Relaxed structures from a DFT study of one HF molecule on free-standing monolayer 1H-WS2 with two S vacancies, one in each face and as close as they can be

They can include metastable forms, forms that only their symmetry keeps from distorting, and reference structures, such as a clean host or a free molecule. Many lattices were held, and may come from another functional. Learned potentials proposed many of the starting structures, and made any amorphous part.

A sheet (1 F, 1 H, 52 S and 27 W atoms), relaxed in r2SCAN+rVV10:
81
Lattice="14.2861 8.2481 0 -14.2861 8.2481 0 0 0 17" pbc="T T F"
S -1.536 2.637 3.879
S 1.549 2.636 3.879
S -4.743 2.74 3.876
S -9.547 5.514 3.879
S -6.348 5.499 3.877
S -3.157 5.467 3.876
S 0.007 5.461 3.879
S 3.171 5.467 3.877
S 6.362 5.499 3.878
S -4.755 8.246 3.88
S -1.58 8.239 3.878
S 1.594 8.24 3.878
S 4.769 8.246 3.88
S -11.223 8.262 3.879
S -7.96 8.252 3.876
S 7.975 8.251 3.876
S 11.236 8.263 3.879
S -9.53 10.988 3.877
S -6.338 10.999 3.878
S -3.148 11.019 3.877
S 0.007 11.009 3.877
S 3.161 11.018 3.876
S 6.351 10.999 3.877
S -4.725 13.762 3.879
S -1.507 13.839 3.879
S 1.521 13.838 3.879
W -1.41 0.816 5.434
W -3.146 3.622 5.434
W 0.006 3.603 5.434
W 3.159 3.622 5.434
W -6.34 3.662 5.433
W -11.157 6.443 5.433
W -7.947 6.42 5.433
W -4.749 6.403 5.433
W -1.577 6.394 5.434
W 1.591 6.394 5.434
W 4.763 6.403 5.434
W 7.962 6.42 5.434
W -12.863 9.063 5.433
W -9.564 9.164 5.433
W -6.354 9.162 5.434
W -3.162 9.172 5.434
W 0.007 9.165 5.434
W 3.176 9.172 5.434
W 6.368 9.162 5.433
W 9.577 9.164 5.434
W -7.932 11.91 5.434
W -4.741 11.924 5.434
W 4.755 11.923 5.434
W -1.556 11.951 5.434
W 1.57 11.951 5.433
W -3.115 14.692 5.434
W 0.007 14.859 5.433
S -1.536 2.636 6.988
S 1.549 2.636 6.988
S -4.743 2.74 6.991
S -9.547 5.514 6.988
S -6.348 5.499 6.989
S -3.157 5.467 6.991
S 0.007 5.461 6.988
S 3.171 5.467 6.991
S 6.362 5.499 6.99
S -4.755 8.246 6.988
S -1.58 8.239 6.99
S 1.594 8.24 6.99
S 4.769 8.246 6.988
S -11.222 8.262 6.987
S -7.961 8.252 6.991
S 7.975 8.251 6.991
S 11.237 8.263 6.988
S -9.53 10.988 6.991
S -6.338 10.999 6.99
S -3.148 11.019 6.991
S 0.007 11.01 6.991
S 3.161 11.019 6.991
S 6.352 10.999 6.99
S -4.724 13.763 6.988
S -1.507 13.839 6.988
S 1.521 13.838 6.987
F 0.333 16.271 12.204
H 0.219 16.21 13.124

A sheet (1 F, 1 H, 52 S and 27 W atoms), relaxed in r2SCAN+rVV10:
81
Lattice="14.2861 8.2481 0 -14.2861 8.2481 0 0 0 17" pbc="T T F"
S 1.588 2.749 6.904
S 4.771 2.755 6.934
S 3.172 5.505 6.949
S 6.345 5.508 6.95
S 9.514 5.493 6.941
S -11.107 8.247 6.902
S -7.931 8.243 6.949
S 11.135 8.251 6.929
S -6.343 10.99 6.95
S -1.571 13.769 6.933
S -4.752 2.743 6.965
S -1.559 2.652 6.968
S -6.348 5.493 6.964
S -3.161 5.472 6.963
S -0.001 5.47 6.961
S -4.752 8.235 6.965
S -1.583 8.239 6.969
S 1.581 8.252 6.967
S 4.753 8.263 6.965
S 7.94 8.259 6.961
S -3.162 10.997 6.962
S 0 11.011 6.968
S 3.156 11.023 6.964
S 6.342 11.006 6.967
S 1.516 13.822 6.972
S 4.738 13.759 6.961
F 0.004 0.003 7.18
W -12.691 9.162 8.434
W -3.15 3.63 8.511
W 0.031 3.609 8.503
W 3.171 3.653 8.488
W 6.353 3.668 8.502
W -7.946 6.418 8.516
W -4.752 6.397 8.524
W -1.582 6.394 8.524
W 1.584 6.404 8.517
W 4.756 6.417 8.514
W 7.935 6.418 8.51
W 11.109 6.415 8.496
W -11.141 6.471 8.503
W 12.72 8.981 8.511
W -9.535 9.167 8.488
W -6.349 9.159 8.514
W -3.168 9.162 8.524
W -0.003 9.17 8.526
W 3.163 9.182 8.525
W 6.349 9.171 8.523
W 9.549 9.152 8.516
W -4.76 11.912 8.511
W -1.585 11.944 8.519
W 4.746 11.929 8.524
W 7.939 11.909 8.524
W 1.569 11.954 8.514
W -0.147 14.781 8.517
H -14.024 8.385 9.445
S -1.552 2.61 10.036
S 1.599 2.673 10.049
S 1.487 13.85 10.039
S -4.742 2.738 10.075
S 4.759 2.747 10.052
S -9.559 5.527 10.069
S -6.355 5.497 10.079
S -3.159 5.462 10.081
S 0.006 5.452 10.069
S 3.171 5.478 10.066
S 6.347 5.499 10.068
S 9.521 5.498 10.065
S -4.761 8.239 10.077
S -1.584 8.237 10.084
S 1.583 8.244 10.081
S 7.948 8.249 10.074
S 11.157 8.213 10.096
S -11.167 8.293 10.051
S -7.955 8.255 10.066
S 4.755 8.253 10.077
S -6.351 10.996 10.068
S -3.169 11.008 10.075
S 0 11.022 10.078
S 3.151 11.029 10.083
S 6.342 11.006 10.082
S -1.596 13.807 10.098

A sheet (1 F, 1 H, 52 S and 27 W atoms), relaxed in r2SCAN+rVV10:
81
Lattice="14.2861 8.2481 0 -14.2861 8.2481 0 0 0 17" pbc="T T F"
S -1.53 2.645 6.036
S 1.555 2.645 6.037
S -4.737 2.746 6.033
S -9.542 5.52 6.039
S -6.343 5.505 6.035
S -3.151 5.475 6.034
S 0.012 5.468 6.039
S 3.177 5.474 6.034
S 6.367 5.505 6.034
S -1.574 8.246 6.035
S 1.599 8.246 6.035
S -11.216 8.268 6.037
S -7.954 8.257 6.034
S -4.75 8.252 6.037
S 4.774 8.252 6.036
S 7.979 8.257 6.032
S 11.241 8.268 6.035
S -9.525 10.994 6.034
S -6.333 11.005 6.034
S -3.143 11.024 6.033
S 0.012 11.016 6.034
S 3.168 11.025 6.034
S 6.357 11.006 6.035
S -4.719 13.769 6.036
S -1.503 13.844 6.036
S 1.528 13.844 6.037
W -1.41 0.825 7.592
W -3.14 3.63 7.59
W 0.012 3.609 7.593
W 3.165 3.63 7.591
W -6.334 3.668 7.591
W -11.152 6.45 7.593
W -7.942 6.426 7.592
W -4.744 6.409 7.591
W -1.572 6.401 7.592
W 1.597 6.401 7.592
W 4.769 6.409 7.59
W 7.967 6.426 7.59
W -12.852 9.073 7.593
W -9.557 9.169 7.591
W -6.348 9.169 7.591
W -3.156 9.179 7.591
W 0.012 9.172 7.591
W 3.181 9.179 7.591
W 6.374 9.169 7.59
W 9.582 9.169 7.59
W -7.927 11.917 7.59
W -4.735 11.93 7.59
W 4.76 11.93 7.592
W -1.552 11.957 7.59
W 1.576 11.957 7.591
W -3.109 14.698 7.591
W 0.012 14.858 7.592
S -1.534 2.646 9.146
S 1.558 2.646 9.147
S -4.737 2.746 9.147
S -9.542 5.52 9.146
S -6.342 5.505 9.147
S -3.152 5.473 9.148
S 0.012 5.468 9.147
S 3.178 5.474 9.148
S 6.368 5.505 9.146
S -1.574 8.247 9.148
S 1.599 8.247 9.147
S -11.213 8.269 9.147
S -7.953 8.258 9.148
S -4.749 8.252 9.145
S 4.775 8.252 9.144
S 7.979 8.258 9.147
S 11.237 8.27 9.145
S -9.524 10.994 9.148
S -6.332 11.006 9.146
S -3.143 11.025 9.148
S 0.012 11.017 9.148
S 3.167 11.025 9.148
S 6.358 11.005 9.147
S -4.719 13.769 9.144
S -1.504 13.841 9.146
S 1.527 13.84 9.146
H 0.017 0.011 10.021
F -0.007 0.005 10.967
